Computed properties of InAl3S4 (P63mc)

InAl3S4 was derived from InAl3Te4 (P63mc; itself a constructed crystal) by replacing Te by S.

Method
The geometry is from r2SCAN+D3(BJ) (VASP, 450 eV cutoff) under symmetry constraints. Single-point runs followed with the hybrid HSE06+D3(BJ) (VASP). Values from rev-vdW-DF2 (VASP) follow a separate relaxation.

Computing times, on virtual CPUs of a shared AMD EPYC server
Method | k-points | One run
r2SCAN+D3(BJ) (VASP) | 7×7×1 | 6.1 min on 1 CPU
rev-vdW-DF2 (VASP) | 7×7×1 | 3.2 min on 4 CPUs
B1WC (VASP) | 4×4×1 | 2.3 min on 8 CPUs
HSE06+D3(BJ) (VASP) | 4×4×1 | 3.7 min on 8 CPUs
One run is the wall time to compute the 16-atom cell from scratch, at fixed geometry with those k-points, plus any analysis of its bands, orbitals and charges, which differs between methods.

The formation energy's elemental references include the S8 molecule. Optical values are for the mean permittivity over polarisations, from direct transitions, broadened by 0.1 eV or more, and lack excitons, local fields and phonons. They have a k-mesh of their own (10×10×2), which can leave them a few per cent off. For HSE06+D3(BJ) they come from the transitions of r2SCAN+D3(BJ), all moved by the difference between the direct gaps, which can jump by a few tenths of an eV where that gap changes its k-point or its bands. The onset of absorption is not the band gap. In tests on known crystals, it was typically 23% too low in PBEsol and 8% too low in r2SCAN, but 9% too high with the hybrid HSE06. In tests on transparent crystals, the index at 589 nm was typically 11% too high in PBEsol and 6% too high in r2SCAN, and 3 or 4% off with the hybrid HSE06.

Properties
Property | r2SCAN+D3(BJ) | HSE06+D3(BJ) | rev-vdW-DF2
Band gap (eV) | 1.64 | 2.08 | 1.32
Formation energy (eV/atom) | −0.957 | n/a | −0.889
Volume per atom (Å³) | 22.68 | n/a | 22.84
Onset of strong absorption (10 per μm), in eV | 3.07 | 3.51 | 2.74
Reflectance at 589 nm (%) | 20.9 | 19.0 | 25.5
Refractive index at 589 nm | 2.68 | 2.54 | 3.04

In r2SCAN+D3(BJ) the gap is indirect; the valence edge is mainly S p.

Stability
At 0 K, the machine-learned potential MACE-MPA-0+D3(BJ) finds no imaginary vibration in a supercell of 64 atoms.

Structure
The crystal is hexagonal (P63mc). Its primitive cell in extended XYZ format, in Å:
16
Lattice="3.625 0 0 -1.8125 3.1393 0 0 0 31.884" pbc="T T T"
Al 0 0 2.55
Al 0 0 18.492
Al 0 2.093 7.784
Al 1.813 1.046 23.726
Al 0 2.093 10.363
Al 1.813 1.046 26.305
In 0 0 31.77
In 0 0 15.828
S 0 0 6.764
S 0 0 22.706
S 0 0 11.36
S 0 0 27.302
S 0 2.093 3.546
S 1.813 1.046 19.488
S 0 2.093 30.449
S 1.813 1.046 14.507